Relaxed point defects in BaGa4O7 (P63/m)

Each is one defect in a periodic cell, named by the atoms that it adds and removes. Nearby atoms may have rearranged, and its site needn't be the most stable one. Unless it was free, the lattice is the bulk crystal's, which may come from another functional.

O in place of one Ga atom (Ba8Ga31O57, charge -3), loosely relaxed in r2SCAN:
96
Lattice="10.1609 0 0 5.0804 8.7996 0 0 0 13.7065" pbc="T T T"
Ga 7.481 1.486 0.025
Ga 5.125 8.682 0.024
Ga 2.478 1.471 0.128
Ga 5.122 5.814 0.055
Ga 10.176 5.921 0.07
O 6.573 2.92 1.015
O 4.273 4.345 1.018
O 4.188 7.174 0.957
O 6.884 8.705 0.985
O 6.801 0.019 1.124
O 4.18 1.575 1.059
O 11.76 2.916 1.143
O 9.437 4.466 1.076
O 6.787 5.879 1.093
O 11.838 6.015 1.101
O 9.238 7.279 1.073
O 8.945 2.057 1.151
Ga 5.033 0.01 1.573
O 9.526 0.802 1.622
Ga 7.661 4.332 1.558
Ga 12.676 4.45 1.574
Ba 13.086 7.585 3.237
Ba 7.468 7.378 3.306
O 4.924 0.126 3.408
Ba 10.273 2.56 3.37
Ba 5.075 2.927 3.394
O 7.58 4.207 3.395
O 2.72 4.409 3.405
O 5.285 8.601 3.641
Ga 2.555 4.406 5.233
Ga 7.663 4.371 5.223
Ga 10.181 8.758 5.229
Ga 5.16 8.717 5.409
O 1.677 2.845 5.715
O 9.45 4.321 5.686
O 6.772 5.92 5.71
O 11.852 5.961 5.696
O 9.257 7.229 5.701
O 11.972 8.763 5.68
O 4.265 1.526 5.79
O 9.323 1.516 5.775
O 6.727 2.858 5.765
O 4.335 4.328 5.773
O 4.164 7.196 5.809
O 6.965 8.754 5.834
Ga 10.187 5.836 6.702
Ga 7.633 1.441 6.767
Ga 2.593 1.456 6.807
Ga 5.106 5.816 6.786
Ga 10.182 2.92 6.905
Ga 7.674 7.303 6.927
Ga 12.704 7.294 6.904
Ga 5.107 2.904 6.959
O 0.943 1.536 7.917
O 10.943 4.418 7.899
O 8.572 5.879 7.903
O 5.983 7.202 7.908
O 11.027 7.223 7.897
O 13.445 8.798 7.905
O 6.052 1.529 7.983
O 3.443 2.786 7.999
O 8.523 2.816 7.975
O 5.832 4.411 7.982
O 3.458 5.902 8.002
O 8.403 8.787 8.035
Ga 5.119 0.005 8.435
Ga 2.564 4.348 8.43
Ga 7.621 4.366 8.42
Ga 5.091 8.781 8.361
O 12.505 4.28 10.248
O 7.672 4.537 10.242
Ba 10.174 5.861 10.231
O 15.229 8.792 10.155
O 10.366 8.655 10.252
Ba 2.225 1.316 10.408
Ba 7.89 1.3 10.376
Ba 5.098 6.158 10.358
Ga 7.582 4.45 12.077
Ga 12.69 4.388 12.072
Ga 10.16 8.796 12.069
O 3.306 0.03 12.493
O 5.961 1.558 12.504
O 8.446 2.903 12.521
O 5.777 4.432 12.491
O 13.574 5.931 12.456
O 8.559 5.959 12.538
O 3.334 2.8 12.552
O 10.908 4.473 12.568
O 11.046 7.253 12.583
O 5.942 7.24 12.661
O 8.444 0.099 12.789
O 10.951 1.485 12.816
Ga 5.006 2.939 13.541
Ga 10.125 3.028 13.565
Ga 7.642 7.332 13.563
Ga 12.733 7.324 13.575

O in place of one Ga atom (Ba8Ga31O57, charge -5), loosely relaxed in r2SCAN:
96
Lattice="10.1609 0 0 5.0804 8.7996 0 0 0 13.7065" pbc="T T T"
Ga 10.117 2.938 0.013
O 13.899 8.716 0.046
Ga 2.425 1.393 0.135
Ga 10.222 5.92 0.128
Ga 7.625 1.412 0.366
Ga 5.135 5.763 0.36
O 6.983 5.638 0.924
O 4.142 1.528 1.029
O 4.274 4.138 1.017
O 6.54 2.842 1.099
O 11.806 2.921 1.079
O 11.936 6.077 1.052
O 9.226 7.216 1.132
O 6.997 8.679 1.061
O 11.707 8.788 1.107
O 9.599 4.506 1.164
O 8.972 2.163 1.431
Ga 7.844 4.095 1.587
Ga 12.733 4.51 1.572
Ga 9.981 8.783 1.646
O 4.636 6.475 2.009
Ba 6.865 7.235 3.098
Ba 13.03 7.743 3.076
Ba 5.07 3.006 3.338
Ba 10.335 2.794 3.416
O 2.566 4.256 3.426
O 7.602 4.26 3.436
O 5.078 0.255 3.462
O 10.144 0.243 3.6
Ga 12.731 4.483 5.244
Ga 5.091 0.03 5.255
Ga 7.676 4.424 5.254
Ga 10.174 0.088 5.376
O 11.861 6.026 5.742
O 1.818 0.025 5.824
O 6.881 0.039 5.812
O 4.253 1.607 5.819
O 6.731 2.925 5.821
O 11.837 2.95 5.836
O 4.35 4.422 5.773
O 9.452 4.411 5.774
O 6.78 5.97 5.767
O 9.269 7.306 5.764
O 14.36 7.313 5.809
O 9.308 1.652 5.883
Ga 2.576 1.519 6.815
Ga 7.645 1.524 6.847
Ga 5.111 5.913 6.812
Ga 10.195 5.92 6.764
Ga 7.651 7.372 6.912
Ga 12.738 7.385 6.928
Ga 5.111 2.986 6.96
Ga 10.188 2.995 6.999
O 3.325 0.063 7.987
O 8.44 0.068 8.025
O 0.955 1.593 8.006
O 6.036 1.586 8.027
O 3.455 2.876 8.023
O 8.511 2.909 8.042
O 5.831 4.476 8.015
O 10.944 4.491 8.003
O 3.472 5.971 7.979
O 8.568 5.979 7.968
O 5.988 7.26 7.975
O 11.066 7.268 7.966
Ga 5.115 0.03 8.433
Ga 0.076 0.03 8.536
Ga 2.576 4.438 8.477
Ga 7.617 4.47 8.491
O 0.427 0.041 10.331
Ba 2.56 1.451 10.337
O 7.698 4.488 10.317
O 12.707 4.462 10.322
Ba 10.17 5.878 10.321
O 10.183 8.796 10.264
Ba 7.637 1.471 10.356
Ba 4.963 6.018 10.445
O 13.438 8.047 11.396
Ga 10.124 8.797 12.128
Ga 2.533 4.307 12.197
Ga 7.593 4.415 12.195
Ga 15.097 8.7 12.263
O 6.053 1.461 12.544
O 3.37 2.705 12.508
O 5.78 4.324 12.481
O 8.598 5.935 12.536
O 10.975 7.205 12.532
O 8.337 8.742 12.462
O 8.452 2.817 12.634
O 10.902 4.414 12.57
O 10.962 1.508 12.665
O 5.879 7.119 12.721
O 3.511 5.76 12.766
Ga 12.748 7.378 13.14
Ga 5.056 2.837 13.527
Ga 7.614 7.29 13.609

O in place of one Ga atom (Ba8Ga31O57, charge +2, atomic moments summing to 0.8 μB), loosely relaxed in r2SCAN:
96
Lattice="10.1609 0 0 5.0804 8.7996 0 0 0 13.7065" pbc="T T T"
Ga 7.517 1.425 0.026
Ga 2.574 1.496 0.067
Ga 5.12 5.812 0.066
Ga 10.158 5.863 0.069
O 4.234 1.566 1.087
O 6.725 2.829 1.1
O 11.77 2.866 1.101
O 4.336 4.34 1.094
O 9.431 4.321 1.089
O 6.775 5.933 1.091
O 11.826 5.946 1.096
O 9.231 7.252 1.102
O 11.936 8.747 1.091
O 14.189 7.011 1.203
O 7.125 8.765 1.186
O 9.229 1.513 1.435
Ga 2.551 4.391 1.58
Ga 7.637 4.373 1.578
Ga 10.152 8.789 1.581
O 9.908 0.361 1.753
O 10.029 0.218 3.085
Ba 5.098 2.918 3.436
O 2.563 4.414 3.424
O 7.648 4.411 3.422
Ba 7.549 7.288 3.429
Ba 12.648 7.37 3.441
O 10.146 8.787 3.419
Ba 10.222 3.074 3.502
Ga 2.562 4.41 5.279
Ga 7.619 4.404 5.278
Ga 10.146 8.794 5.268
Ga 10.146 0.022 5.712
O 4.219 1.571 5.729
O 9.275 1.597 5.672
O 6.69 2.875 5.733
O 4.345 4.365 5.736
O 6.754 5.971 5.746
O 11.834 5.968 5.733
O 9.225 7.261 5.738
O 14.331 7.257 5.65
O 6.868 8.79 5.66
O 11.942 8.767 5.74
O 11.78 2.886 5.754
O 9.405 4.375 5.759
Ga 2.559 1.482 6.737
Ga 7.598 1.482 6.735
Ga 5.084 5.851 6.748
Ga 10.159 5.872 6.76
Ga 5.084 2.934 6.945
Ga 7.638 7.319 6.936
Ga 12.678 7.325 6.925
Ga 10.162 2.961 6.952
O 3.272 0.038 7.933
O 8.426 0.03 7.885
O 0.9 1.496 7.904
O 8.49 2.813 7.944
O 3.477 5.951 7.931
O 5.93 7.274 7.908
O 6.01 1.53 7.957
O 3.407 2.83 7.953
O 5.837 4.438 7.969
O 10.917 4.44 7.969
O 8.538 5.932 7.979
O 11.027 7.236 7.956
Ga 5.065 0.002 8.401
Ga 2.555 4.412 8.404
Ga 7.63 4.381 8.426
Ga 5.084 8.798 8.526
Ba 7.603 1.446 10.239
Ba 10.165 5.866 10.244
O 5.063 0.003 10.251
Ba 2.555 1.486 10.253
O 7.656 4.314 10.287
O 2.584 4.408 10.25
Ba 5.111 5.84 10.262
O 10.153 0.002 10.352
Ga 7.65 4.34 12.129
Ga 2.574 4.414 12.085
Ga 10.132 8.787 12.089
Ga 5.082 8.788 12.212
O 5.984 1.527 12.549
O 10.938 4.453 12.546
O 3.27 0.018 12.566
O 3.405 2.831 12.578
O 5.854 4.405 12.584
O 3.49 5.937 12.571
O 8.554 5.893 12.583
O 11.014 7.231 12.579
O 8.394 0.02 12.701
O 0.907 1.505 12.711
O 8.523 2.769 12.673
O 5.938 7.237 12.683
Ga 5.08 2.925 13.598
Ga 10.235 3.01 13.558
Ga 7.646 7.286 13.583
Ga 12.665 7.296 13.587

O in place of one Ga atom (Ba8Ga31O57, charge -2, atomic moments summing to 0.9 μB), loosely relaxed in r2SCAN:
96
Lattice="10.1609 0 0 5.0804 8.7996 0 0 0 13.7065" pbc="T T T"
Ga 2.56 1.454 0.088
Ga 5.071 5.867 0.119
Ga 10.153 5.859 0.112
O 9.956 0.341 0.899
O 9.257 1.589 1.03
O 4.277 1.571 1.066
O 6.731 2.853 1.062
O 11.781 2.886 1.052
O 4.333 4.304 1.094
O 9.414 4.303 1.097
O 6.765 5.929 1.109
O 11.778 5.925 1.135
O 14.172 7.031 1.106
O 7.127 8.777 1.086
O 11.92 8.777 1.06
O 9.265 7.215 1.151
Ga 2.549 4.408 1.582
Ga 7.64 4.384 1.585
Ga 10.138 8.772 1.582
Ba 7.284 7.483 3.318
Ba 12.945 7.55 3.326
O 5.165 0.117 3.421
Ba 10.231 2.684 3.379
Ba 5.097 2.911 3.418
O 2.591 4.231 3.423
O 7.547 4.319 3.423
O 10.139 0.069 3.616
Ga 7.638 4.415 5.259
Ga 12.689 4.4 5.256
Ga 10.17 8.775 5.253
Ga 10.151 0.018 5.403
O 9.421 4.358 5.729
O 11.843 5.973 5.714
O 9.225 7.264 5.72
O 4.227 1.547 5.773
O 6.706 2.889 5.788
O 11.786 2.86 5.79
O 4.315 4.366 5.771
O 6.739 5.958 5.769
O 14.32 7.256 5.833
O 6.876 8.773 5.842
O 11.953 8.784 5.786
O 9.283 1.592 5.859
Ga 10.163 5.867 6.719
Ga 2.552 1.464 6.81
Ga 7.616 1.479 6.814
Ga 5.076 5.859 6.81
Ga 5.082 2.934 6.947
Ga 7.625 7.332 6.946
Ga 12.702 7.328 6.945
Ga 10.159 2.94 6.973
O 8.552 5.933 7.946
O 11.024 7.22 7.938
O 3.309 0.018 8.008
O 8.375 0.024 8.018
O 0.92 1.537 8.03
O 6.009 1.549 7.999
O 3.422 2.818 7.99
O 8.487 2.86 8.025
O 5.81 4.432 8.002
O 10.91 4.447 7.953
O 3.446 5.928 8.006
O 5.957 7.233 8.017
Ga 2.537 4.38 8.427
Ga 7.604 4.425 8.442
Ga 10.184 8.794 8.424
Ga 5.085 8.795 8.536
Ba 2.524 1.419 10.307
Ba 7.669 1.456 10.282
O 12.627 4.34 10.264
O 7.623 4.498 10.288
Ba 5.065 5.919 10.327
Ba 10.163 5.875 10.271
O 10.269 8.728 10.263
O 5.079 8.784 10.389
Ga 2.533 4.372 12.109
Ga 7.61 4.422 12.136
Ga 10.192 8.776 12.111
Ga 10.141 0.016 12.399
O 3.324 0.01 12.5
O 8.287 0.024 12.543
O 0.947 1.597 12.536
O 5.986 1.56 12.514
O 8.488 2.842 12.539
O 3.443 5.903 12.514
O 3.414 2.814 12.561
O 5.821 4.435 12.582
O 10.898 4.464 12.552
O 8.548 5.934 12.621
O 5.953 7.213 12.621
O 11.029 7.209 12.606
Ga 10.192 2.977 13.533
Ga 5.077 2.934 13.594
Ga 12.709 7.287 13.629
Ga 7.631 7.359 13.634
Ga 7.547 1.448 13.702

O in place of one Ga atom (Ba8Ga31O57, charge -4, atomic moments summing to 0.8 μB), loosely relaxed in r2SCAN:
96
Lattice="10.1609 0 0 5.0804 8.7996 0 0 0 13.7065" pbc="T T T"
Ga 10.127 2.961 0.024
Ga 2.43 1.375 0.146
Ga 5.197 5.739 0.129
Ga 10.221 5.93 0.124
O 13.979 8.699 0.149
Ga 7.633 1.418 0.352
O 6.978 5.621 0.907
O 11.722 8.746 1.043
O 4.125 1.573 1.105
O 6.516 2.825 1.122
O 11.8 2.895 1.116
O 4.308 4.269 1.108
O 11.957 6.081 1.053
O 9.233 7.227 1.149
O 6.987 8.664 1.087
O 9.62 4.529 1.188
O 8.928 2.212 1.461
Ga 4.918 0.003 1.625
Ga 7.861 4.064 1.595
Ga 12.69 4.481 1.566
O 4.622 6.623 1.743
Ba 7.022 7.225 3.134
Ba 12.908 7.689 3.171
O 5.18 0.19 3.45
Ba 10.357 2.721 3.44
Ba 5.077 2.97 3.391
O 2.601 4.346 3.424
O 7.534 4.325 3.426
O 10.118 0.112 3.565
Ga 7.673 4.414 5.249
Ga 5.092 0.013 5.261
Ga 12.721 4.482 5.254
Ga 10.166 0.034 5.355
O 9.452 4.393 5.748
O 11.849 6.026 5.74
O 9.253 7.289 5.738
O 1.814 0.01 5.798
O 6.887 0.022 5.802
O 4.249 1.591 5.791
O 6.726 2.909 5.805
O 11.842 2.934 5.813
O 4.344 4.402 5.775
O 6.77 5.96 5.767
O 14.334 7.279 5.807
O 9.316 1.616 5.86
Ga 2.576 1.502 6.802
Ga 7.648 1.513 6.835
Ga 5.098 5.892 6.81
Ga 10.183 5.908 6.752
Ga 7.641 7.361 6.912
Ga 12.729 7.374 6.943
Ga 5.109 2.969 6.963
Ga 10.185 2.981 6.979
O 3.318 0.051 7.976
O 8.432 0.06 8.023
O 0.961 1.593 7.992
O 6.029 1.571 8.009
O 3.452 2.855 8.014
O 8.506 2.903 8.016
O 5.828 4.467 8.018
O 10.937 4.478 7.984
O 3.458 5.951 7.986
O 8.564 5.968 7.959
O 5.969 7.262 7.961
O 11.051 7.263 7.966
Ga 5.103 0.025 8.44
Ga 0.072 0.045 8.526
Ga 2.564 4.41 8.469
Ga 7.616 4.462 8.491
O 5.062 0.01 10.271
O 0.402 0.051 10.323
Ba 7.62 1.508 10.339
O 12.689 4.439 10.315
O 7.704 4.47 10.322
Ba 10.172 5.876 10.312
Ba 2.556 1.45 10.361
Ba 4.954 6.061 10.382
O 13.395 8.159 11.497
Ga 5.076 -0.001 12.132
Ga 2.54 4.34 12.182
Ga 7.606 4.43 12.201
Ga 15.08 8.723 12.283
O 5.777 4.335 12.488
O 8.602 5.954 12.535
O 10.984 7.197 12.532
O 8.371 8.798 12.533
O 6.057 1.479 12.572
O 3.376 2.753 12.576
O 10.916 4.423 12.595
O 5.928 7.142 12.648
O 10.962 1.521 12.689
O 8.452 2.83 12.666
O 3.521 5.802 12.721
Ga 12.736 7.409 13.251
Ga 5.05 2.846 13.582
Ga 7.627 7.299 13.623

Ba in place of one O atom (Ba9Ga32O55, charge +2), loosely relaxed in r2SCAN:
96
Lattice="10.1609 0 0 5.0804 8.7996 0 0 0 13.7065" pbc="T T T"
Ga 5.087 5.907 0.046
Ga 2.516 1.484 0.119
Ga 7.644 1.48 0.115
Ga 10.162 5.879 0.059
O 4.202 1.599 1.125
O 6.697 2.869 1.126
O 9.415 4.402 1.142
O 11.827 5.98 1.112
O 9.248 7.272 1.113
O 11.947 8.788 1.134
O 9.3 1.585 1.207
O 11.777 2.891 1.164
O 4.374 4.408 1.163
O 6.733 5.995 1.162
O 14.334 7.278 1.245
O 6.856 8.788 1.192
Ga 5.067 0.026 1.479
Ga 2.556 4.418 1.55
Ga 7.623 4.404 1.551
Ga 10.163 0.052 1.846
O 5.058 0.01 3.425
Ba 5.152 2.612 3.427
Ba 10.172 3.098 3.427
O 2.684 4.547 3.426
O 7.47 4.493 3.426
Ba 5.078 5.841 3.426
Ba 7.941 7.439 3.427
Ba 12.321 7.397 3.426
Ga 10.163 0.053 5.002
Ga 2.556 4.417 5.302
Ga 7.623 4.403 5.302
Ga 5.068 0.026 5.373
O 9.301 1.584 5.646
O 14.334 7.277 5.607
O 4.201 1.598 5.727
O 6.697 2.868 5.726
O 11.777 2.889 5.687
O 4.374 4.408 5.689
O 9.415 4.401 5.71
O 6.732 5.993 5.69
O 11.827 5.979 5.74
O 9.249 7.272 5.738
O 6.856 8.787 5.66
O 11.947 8.788 5.716
Ga 2.516 1.483 6.733
Ga 7.644 1.478 6.738
Ga 5.087 5.906 6.808
Ga 10.162 5.878 6.792
Ga 10.164 2.942 6.911
Ga 7.602 7.362 6.923
Ga 12.703 7.357 6.921
Ga 5.09 2.951 6.952
O 8.384 0.047 7.912
O 3.287 0.059 7.912
O 6.006 1.541 7.943
O 0.929 1.562 7.93
O 8.494 2.843 7.916
O 3.397 2.876 7.915
O 10.908 4.443 7.95
O 8.524 5.948 7.935
O 3.466 5.959 7.919
O 5.943 7.263 7.943
O 5.842 4.455 7.95
O 11.027 7.261 7.952
Ga 5.069 0.022 8.434
Ga 10.163 0.038 8.407
Ga 7.632 4.403 8.429
Ga 12.696 4.429 8.429
O 5.023 0.022 10.279
O 10.154 0.036 10.279
Ba 2.526 1.496 10.278
Ba 7.632 1.465 10.278
O 7.651 4.382 10.279
O 12.729 4.458 10.279
Ba 5.091 5.911 10.278
Ba 10.152 5.893 10.279
Ga 5.069 0.023 12.124
Ga 7.633 4.404 12.129
Ga 12.696 4.43 12.129
Ga 10.164 0.038 12.15
O 8.384 0.049 12.646
O 3.287 0.06 12.647
O 6.006 1.542 12.615
O 0.929 1.563 12.629
O 8.494 2.844 12.642
O 3.397 2.876 12.643
O 10.908 4.444 12.608
O 5.842 4.456 12.609
O 8.524 5.949 12.624
O 3.466 5.959 12.64
O 5.944 7.264 12.616
O 11.027 7.262 12.606
Ga 10.164 2.943 13.647
Ga 5.09 2.952 13.606
Ga 7.602 7.363 13.635
Ga 12.703 7.358 13.637

Ba in place of one O atom (Ba9Ga32O55, charge +4), loosely relaxed in r2SCAN:
96
Lattice="10.1609 0 0 5.0804 8.7996 0 0 0 13.7065" pbc="T T T"
Ga 2.532 1.495 0.089
Ga 5.09 5.85 0.05
Ga 10.154 5.882 0.073
Ga 7.607 1.543 0.179
Ga 10.006 0.035 0.984
O 1.688 0.001 1.137
O 4.19 1.581 1.12
O 11.775 2.886 1.113
O 9.418 4.414 1.134
O 6.731 6 1.147
O 11.811 5.969 1.132
O 9.229 7.284 1.119
O 11.948 8.79 1.15
O 6.672 2.906 1.158
O 4.359 4.388 1.167
O 9.259 1.663 1.303
O 4.168 7.21 1.366
Ga 5.068 0.022 1.488
Ga 2.544 4.401 1.561
Ga 7.64 4.429 1.574
O 5.037 0 3.425
Ba 5.132 2.603 3.428
Ba 10.214 3.046 3.427
O 2.681 4.494 3.426
O 7.49 4.548 3.425
Ba 5.097 5.841 3.428
Ba 12.314 7.375 3.428
Ba 7.869 7.529 3.428
Ga 2.545 4.401 5.291
Ga 7.64 4.429 5.278
Ga 5.069 0.022 5.364
O 9.26 1.663 5.549
O 4.169 7.209 5.484
O 1.688 0.002 5.715
O 4.191 1.581 5.733
O 6.673 2.906 5.694
O 11.775 2.886 5.739
O 4.36 4.388 5.685
O 9.419 4.414 5.718
O 6.731 6 5.704
O 11.811 5.969 5.72
O 9.229 7.284 5.734
O 11.95 8.791 5.701
Ga 10.007 0.034 5.868
Ga 7.608 1.543 6.672
Ga 2.533 1.495 6.763
Ga 5.091 5.85 6.8
Ga 10.155 5.882 6.779
Ga 5.087 2.948 6.938
Ga 10.16 2.993 6.917
Ga 7.623 7.348 6.93
Ga 12.675 7.311 6.863
O 8.662 0.026 7.555
O 3.286 0.058 7.934
O 6.044 1.524 7.918
O 8.489 2.832 7.905
O 3.416 2.876 7.936
O 5.848 4.443 7.946
O 3.473 5.969 7.892
O 8.541 5.953 7.944
O 5.949 7.256 7.932
O 11.064 7.279 7.944
O 0.916 1.557 7.952
O 10.913 4.462 7.96
Ga 5.078 0.021 8.43
Ga 7.644 4.407 8.428
Ga 12.702 4.441 8.424
Ga 0.091 0.019 8.53
O 5.087 0.08 10.279
Ba 7.57 1.54 10.277
Ba 2.654 1.58 10.278
O 7.641 4.366 10.279
O 2.596 4.456 10.279
Ba 5.081 5.81 10.276
Ba 10.162 5.898 10.277
O 14.946 8.733 10.278
Ga 0.089 0.02 12.026
Ga 5.076 0.021 12.128
Ga 7.643 4.407 12.129
Ga 12.701 4.441 12.134
O 3.285 0.058 12.625
O 6.043 1.524 12.64
O 0.914 1.557 12.607
O 3.415 2.876 12.622
O 5.847 4.442 12.611
O 10.912 4.462 12.598
O 8.54 5.953 12.614
O 5.947 7.257 12.627
O 11.062 7.279 12.615
O 8.488 2.832 12.653
O 3.473 5.969 12.665
O 8.661 0.027 13.002
Ga 5.086 2.947 13.62
Ga 10.158 2.993 13.642
Ga 7.623 7.347 13.628
Ga 12.674 7.311 13.694

Ba in place of one O atom (Ba9Ga32O55, charge +3, atomic moments summing to 0.5 μB), loosely relaxed in r2SCAN:
96
Lattice="10.1609 0 0 5.0804 8.7996 0 0 0 13.7065" pbc="T T T"
Ga 5.092 5.877 0.029
Ga 2.536 1.505 0.101
Ga 7.617 1.485 0.093
Ga 10.162 5.878 0.059
O 4.204 1.6 1.121
O 6.696 2.871 1.119
O 9.417 4.399 1.139
O 11.828 5.982 1.106
O 9.249 7.274 1.108
O 11.947 8.787 1.126
O 9.278 1.604 1.209
O 11.775 2.891 1.155
O 4.372 4.409 1.162
O 6.732 5.995 1.156
O 14.329 7.261 1.247
O 6.884 8.795 1.198
Ga 5.069 0.028 1.48
Ga 10.161 0.043 1.502
Ga 2.554 4.418 1.552
Ga 7.624 4.403 1.551
O 5.057 0.004 3.426
Ba 5.149 2.613 3.425
Ba 10.182 3.046 3.425
O 7.472 4.497 3.426
O 2.683 4.555 3.426
Ba 5.085 5.86 3.425
Ba 7.943 7.423 3.425
Ba 12.334 7.409 3.424
Ga 10.161 0.043 5.349
Ga 2.554 4.418 5.3
Ga 7.624 4.403 5.3
Ga 5.069 0.028 5.372
O 9.278 1.604 5.643
O 14.329 7.261 5.605
O 4.204 1.6 5.731
O 6.695 2.871 5.732
O 11.775 2.891 5.697
O 4.373 4.409 5.689
O 9.417 4.399 5.713
O 6.732 5.995 5.695
O 11.828 5.982 5.746
O 9.249 7.274 5.744
O 6.884 8.794 5.654
O 11.948 8.787 5.726
Ga 2.536 1.505 6.75
Ga 7.617 1.485 6.758
Ga 5.092 5.877 6.822
Ga 10.162 5.878 6.793
Ga 10.168 2.967 6.931
Ga 7.621 7.346 6.938
Ga 12.679 7.352 6.939
Ga 5.09 2.952 6.953
O 8.402 0.046 7.888
O 3.278 0.061 7.912
O 0.92 1.548 7.904
O 8.496 2.838 7.92
O 3.401 2.883 7.924
O 8.527 5.941 7.941
O 3.469 5.966 7.92
O 5.937 7.275 7.915
O 5.999 1.542 7.952
O 5.844 4.449 7.958
O 10.912 4.452 7.96
O 11.019 7.262 7.963
Ga 5.059 0.023 8.438
Ga 10.165 0.036 8.437
Ga 7.635 4.397 8.435
Ga 12.7 4.438 8.434
O 5.009 0.035 10.279
O 10.155 0.035 10.279
Ba 2.543 1.515 10.28
Ba 7.61 1.474 10.28
O 7.643 4.37 10.279
O 2.585 4.464 10.279
Ba 5.097 5.888 10.28
Ba 10.148 5.892 10.281
Ga 5.059 0.023 12.12
Ga 10.165 0.036 12.121
Ga 7.636 4.397 12.123
Ga 12.7 4.438 12.124
O 3.278 0.061 12.646
O 5.999 1.542 12.606
O 8.496 2.838 12.638
O 3.401 2.883 12.634
O 5.844 4.449 12.6
O 10.912 4.452 12.598
O 8.527 5.941 12.618
O 3.469 5.967 12.638
O 5.937 7.275 12.643
O 11.019 7.262 12.596
O 8.401 0.046 12.67
O 0.919 1.548 12.654
Ga 5.09 2.952 13.605
Ga 10.168 2.967 13.627
Ga 7.621 7.346 13.621
Ga 12.679 7.352 13.62

Ga in place of one O atom (Ba8Ga33O55, charge +1), loosely relaxed in r2SCAN:
96
Lattice="10.1609 0 0 5.0804 8.7996 0 0 0 13.7065" pbc="T T T"
Ga 7.625 1.46 0.106
Ga 5.067 5.895 0.088
Ga 10.171 5.857 0.09
O 4.089 1.5 1.121
O 9.316 1.565 1.092
O 1.693 2.843 1.11
O 6.668 2.86 1.121
O 4.33 4.364 1.094
O 9.402 4.372 1.122
O 6.764 5.988 1.092
O 11.825 5.997 1.128
O 9.175 7.277 1.087
O 14.351 7.309 1.08
O 11.939 8.773 1.106
Ga 0.218 0.016 1.54
Ga 7.603 4.398 1.568
Ga 12.713 4.458 1.59
Ga 10.168 8.758 1.587
Ga 2.447 1.436 2.519
O 2.545 4.382 3.418
O 7.584 4.385 3.434
Ba 12.761 7.377 3.433
O 10.191 8.764 3.421
O 15.147 8.769 3.424
Ba 5.127 2.964 3.497
Ba 10.039 2.958 3.493
Ba 7.622 7.205 3.521
Ga 0.006 0.002 5.267
Ga 7.602 4.39 5.317
Ga 12.691 4.394 5.27
Ga 10.158 8.79 5.276
O 11.757 2.871 5.749
O 4.322 4.365 5.746
O 9.393 4.369 5.744
O 11.83 5.964 5.736
O 9.232 7.26 5.749
O 11.946 8.766 5.749
O 4.228 1.564 5.752
O 9.288 1.563 5.753
O 6.694 2.854 5.752
O 6.745 5.956 5.759
O 14.323 7.27 5.76
O 6.869 8.744 5.752
Ga 2.536 1.463 6.728
Ga 7.619 1.454 6.776
Ga 5.066 5.866 6.771
Ga 10.161 5.867 6.76
Ga 12.698 7.329 6.935
Ga 5.072 2.927 6.96
Ga 10.16 2.928 6.955
Ga 7.616 7.334 6.968
O 3.292 0.036 7.961
O 8.355 0.027 7.975
O 0.921 1.52 7.956
O 6.001 1.534 7.978
O 3.392 2.831 7.959
O 8.485 2.83 7.966
O 5.822 4.428 7.963
O 10.9 4.434 7.96
O 3.458 5.936 7.97
O 8.541 5.931 7.968
O 5.945 7.223 7.979
O 11.026 7.225 7.966
Ga 7.614 4.397 8.417
Ga 12.692 4.404 8.411
Ga 10.163 8.793 8.421
Ga 15.226 8.791 8.417
Ba 2.527 1.462 10.176
Ba 10.161 5.855 10.249
Ba 7.606 1.464 10.259
O 7.604 4.388 10.265
O 12.664 4.403 10.266
Ba 5.074 5.866 10.25
O 5.076 8.793 10.274
O 10.138 8.794 10.282
Ga 10.132 0 12.116
Ga 7.608 4.38 12.097
Ga 12.696 4.422 12.101
Ga 10.165 8.79 12.119
O 0.903 1.559 12.545
O 3.438 2.85 12.54
O 3.258 0.001 12.587
O 8.345 0.042 12.575
O 5.96 1.529 12.641
O 8.462 2.826 12.596
O 10.929 4.406 12.649
O 5.832 4.459 12.598
O 3.459 5.942 12.592
O 8.57 5.893 12.563
O 11.015 7.227 12.614
O 5.97 7.26 12.597
Ga 2.533 1.503 13.539
Ga 7.651 7.243 13.535
Ga 10.11 2.925 13.625
Ga 5.092 2.971 13.605
Ga 12.715 7.35 13.623
